Relaxed crystal structures

Bi2Ge2S5 (P-3m1), relaxed in vdW-DF3-opt2:
{"group": "P-3m1", "cell": {"a": 3.941, "c": 15.547}, "sites": [["Bi", "2c", 0, 0, 0.3189], ["Ge", "2d", "1/3", "2/3", 0.0985], ["S", "1a", 0, 0, 0], ["S", "2d", "1/3", "2/3", 0.4152], ["S", "2d", "1/3", "2/3", 0.8049]]}

Tl2Ge2S3 (R-3m), relaxed in vdW-DF3-opt2:
{"group": "R-3m", "cell": {"a": 3.91, "c": 37.998}, "sites": [["Tl", "6c", 0, 0, 0.1267], ["Ge", "6c", 0, 0, 0.2937], ["S", "3a", 0, 0, 0], ["S", "6c", 0, 0, 0.412]]}

Tl5GeS4 (C2/m), relaxed in vdW-DF3-opt2:
{"group": "C2/m", "cell": {"a": 14.147, "b": 8.516, "c": 9.968, "beta": 89.29}, "sites": [["Tl", "4e", 0.25, 0.25, 0], ["Tl", "4i", 0.8168, 0, 0.3772], ["Tl", "8j", 0.0929, 0.2742, 0.3722], ["Tl", "4i", 0.3445, 0, 0.3307], ["Ge", "4i", 0.0008, 0, 0.124], ["S", "4i", 0.1505, 0, 0.2016], ["S", "8j", 0.9277, 0.2157, 0.2027], ["S", "4i", 0.6652, 0, 0.1959]]}

Tl3GeS3 (C2/m), relaxed in vdW-DF3-opt2:
{"group": "C2/m", "cell": {"a": 7.758, "b": 11.354, "c": 10.653, "beta": 91.42}, "sites": [["Tl", "4g", 0, 0.3554, 0], ["Tl", "8j", 0.1229, 0.2133, 0.3499], ["Ge", "4i", -0.0149, 0, 0.1163], ["S", "4i", 0.2396, 0, 0.2216], ["S", "8j", 0.8455, 0.1667, 0.1654]]}

TlGeS (P-3m1), relaxed in vdW-DF3-opt2:
{"group": "P-3m1", "cell": {"a": 4.192, "c": 11.151}, "sites": [["Tl", "2d", "1/3", "2/3", 0.6276], ["Ge", "2d", "1/3", "2/3", 0.0319], ["S", "2d", "1/3", "2/3", 0.2342]]}

Tl4GeS3 (P21/m), relaxed in vdW-DF3-opt2:
{"group": "P2_1/m", "cell": {"a": 6.642, "b": 12.578, "c": 5.695, "beta": 102.06}, "sites": [["Tl", "4f", 0.9019, 0.587, 0.2797], ["Tl", "4f", 0.5115, 0.3962, 0.3348], ["Ge", "2e", 0.8682, 0.25, 0.168], ["S", "2e", 0.2011, 0.25, 0.0818], ["S", "4f", 0.7356, 0.4026, -0.0714]]}

Tl2GeS2 (P-3m1), relaxed in vdW-DF3-opt2:
{"group": "P-3m1", "cell": {"a": 3.944, "c": 9.568}, "sites": [["Tl", "2d", "1/3", "2/3", 0.3424], ["Ge", "1a", 0, 0, 0], ["S", "2d", "1/3", "2/3", 0.8456]]}

Tl2Ge6S7 (Cm), relaxed in vdW-DF3-opt2:
{"group": "Cm", "cell": {"a": 6.887, "b": 3.849, "c": 25.025, "beta": 91.07}, "sites": [["Tl", "2a", 0.328, 0, 0.4387], ["Tl", "2a", 0.6594, 0, 0.5591], ["Ge", "2a", 0.2884, 0, 0.0602], ["Ge", "2a", 0.9552, 0, 0.1833], ["Ge", "2a", 0.6293, 0, 0.3055], ["Ge", "2a", 0.623, 0, 0.937], ["Ge", "2a", 0.9586, 0, 0.8141], ["Ge", "2a", 0.2999, 0, 0.6918], ["S", "2a", -0.0008, 0, -0.0025], ["S", "2a", 0.665, 0, 0.1205], ["S", "2a", 0.3323, 0, 0.2433], ["S", "2a", 0.0053, 0, 0.3646], ["S", "2a", 0.3335, 0, 0.8745], ["S", "2a", 0.6683, 0, 0.752], ["S", "2a", 0.0052, 0, 0.6312]]}

Tl2Ge5S6 (P21), relaxed in vdW-DF3-opt2:
{"group": "P2_1", "cell": {"a": 6.718, "b": 3.986, "c": 22.129, "beta": 94.9}, "sites": [["Tl", "2a", 0.4027, 0.5243, 0.4319], ["Tl", "2a", 0.8969, 0.02, 0.4302], ["Ge", "2a", 0.8052, 0.5787, 0.7179], ["Ge", "2a", 0.5172, 0.59, 0.8567], ["Ge", "2a", 0.2359, 0.5915, 0.9972], ["Ge", "2a", 0.9567, 0.5893, 0.138], ["Ge", "2a", 0.6773, 0.5728, 0.2784], ["S", "2a", 0.9546, -0.0027, 0.6496], ["S", "2a", 0.661, 0.0095, 0.7871], ["S", "2a", 0.375, 0.0142, 0.9268], ["S", "2a", 0.0941, 0.0157, 0.0675], ["S", "2a", 0.8152, 0.0147, 0.2083], ["S", "2a", 0.5345, 0.0067, 0.3472]]}

Tl2Ge4S5 (P21/c), relaxed in vdW-DF3-opt2:
{"group": "P2_1/a", "cell": {"a": 13.536, "b": 3.971, "c": 18.971, "beta": 95.8}, "sites": [["Tl", "4e", 0.0319, 0.738, 0.4228], ["Tl", "4e", 0.7769, 0.2126, 0.419], ["Ge", "4e", 0.5739, 0.7757, 0.7517], ["Ge", "4e", 0.4349, 0.7793, 0.914], ["Ge", "4e", 0.2987, 0.7781, 0.0784], ["Ge", "4e", 0.1639, 0.7784, 0.2425], ["S", "4e", 0.6464, 0.1995, 0.6718], ["S", "4e", 0.5038, 0.2113, 0.8326], ["S", "4e", 0.3659, 0.2118, 0.9963], ["S", "4e", 0.2299, 0.217, 0.1602], ["S", "4e", 0.0933, 0.2215, 0.3226]]}

Tl2Ge5S6 (P21/c), relaxed in vdW-DF3-opt2:
{"group": "P2_1/a", "cell": {"a": 13.648, "b": 4.166, "c": 21.923, "beta": 105.32}, "sites": [["Tl", "4e", 0.0635, 0.5682, 0.4416], ["Tl", "4e", 0.7916, 0.0645, 0.4167], ["Ge", "4e", 0.5779, 0.633, 0.717], ["Ge", "4e", 0.4755, 0.6382, 0.8603], ["Ge", "4e", 0.3704, 0.6316, 0.0018], ["Ge", "4e", 0.2657, 0.6319, 0.1431], ["Ge", "4e", 0.1593, 0.6536, 0.2825], ["S", "4e", 0.6228, 0.0168, 0.6463], ["S", "4e", 0.5093, 0.0304, 0.7829], ["S", "4e", 0.4055, 0.0238, 0.9246], ["S", "4e", 0.3009, 0.0211, 0.0656], ["S", "4e", 0.1962, 0.0303, 0.2059], ["S", "4e", 0.0951, 0.0317, 0.3505]]}

Tl2Ge7S8 (P21/c), relaxed in vdW-DF3-opt2:
{"group": "P2_1/a", "cell": {"a": 13.402, "b": 4.195, "c": 29.06, "beta": 110.32}, "sites": [["Tl", "4e", 0.0534, 0.5757, 0.454], ["Tl", "4e", 0.7792, 0.0649, 0.4357], ["Ge", "4e", 0.6149, 0.6336, 0.6695], ["Ge", "4e", 0.5363, 0.6375, 0.7808], ["Ge", "4e", 0.4544, 0.628, 0.891], ["Ge", "4e", 0.3726, 0.6239, 0.0012], ["Ge", "4e", 0.291, 0.6245, 0.1113], ["Ge", "4e", 0.2094, 0.6292, 0.2213], ["Ge", "4e", 0.1259, 0.6539, 0.3302], ["S", "4e", 0.648, 0.0158, 0.6143], ["S", "4e", 0.5565, 0.0274, 0.7204], ["S", "4e", 0.4757, 0.0181, 0.8308], ["S", "4e", 0.3937, 0.0114, 0.9406], ["S", "4e", 0.3121, 0.01, 0.0505], ["S", "4e", 0.2308, 0.0131, 0.1605], ["S", "4e", 0.1491, 0.0255, 0.2699], ["S", "4e", 0.0713, 0.0321, 0.3829]]}

Tl2Ge7S8 (P21/c), relaxed in vdW-DF3-opt2:
{"group": "P2_1/a", "cell": {"a": 13.406, "b": 4.227, "c": 26.912, "beta": 88.11}, "sites": [["Tl", "4e", 0.6827, 0.5551, 0.4589], ["Tl", "4e", 0.4302, 0.0533, 0.4389], ["Ge", "4e", 0.8816, 0.6323, 0.6667], ["Ge", "4e", 0.7142, 0.6387, 0.7788], ["Ge", "4e", 0.5428, 0.6296, 0.89], ["Ge", "4e", 0.3715, 0.6261, 0.0012], ["Ge", "4e", 0.2003, 0.6268, 0.1125], ["Ge", "4e", 0.0292, 0.6309, 0.2238], ["Ge", "4e", 0.8566, 0.6554, 0.3338], ["S", "4e", 0.963, 0.0114, 0.6113], ["S", "4e", 0.7836, 0.026, 0.7177], ["S", "4e", 0.613, 0.017, 0.8291], ["S", "4e", 0.4418, 0.0108, 0.94], ["S", "4e", 0.2707, 0.0096, 0.051], ["S", "4e", 0.0999, 0.0125, 0.1622], ["S", "4e", 0.929, 0.0243, 0.2727], ["S", "4e", 0.7595, 0.0275, 0.3869]]}

Tl2Ge7S8 (P21/c), relaxed in vdW-DF3-opt2:
{"group": "P2_1/n", "cell": {"a": 11.594, "b": 4.195, "c": 33.707, "beta": 70.91}, "sites": [["Tl", "4e", 0.4058, 0.567, 0.6497], ["Tl", "4e", 0.3879, 0.5405, 0.7611], ["Ge", "4e", 0.3652, 0.6251, 0.8765], ["Ge", "4e", 0.3742, 0.6317, 0.986], ["Ge", "4e", 0.3891, 0.6421, 0.0958], ["Ge", "4e", 0.3783, 0.6621, 0.209], ["Ge", "4e", 0.3506, 0.6388, 0.3218], ["Ge", "4e", 0.359, 0.6388, 0.4311], ["Ge", "4e", 0.3714, 0.6356, 0.5401], ["S", "4e", 0.3594, 0.0009, 0.8224], ["S", "4e", 0.349, 0.0204, 0.935], ["S", "4e", 0.3582, 0.0216, 0.0445], ["S", "4e", 0.3653, 0.0332, 0.155], ["S", "4e", 0.3421, 0.0401, 0.2687], ["S", "4e", 0.332, 0.0236, 0.3781], ["S", "4e", 0.3448, 0.024, 0.4862], ["S", "4e", 0.354, 0.0326, 0.5946]]}
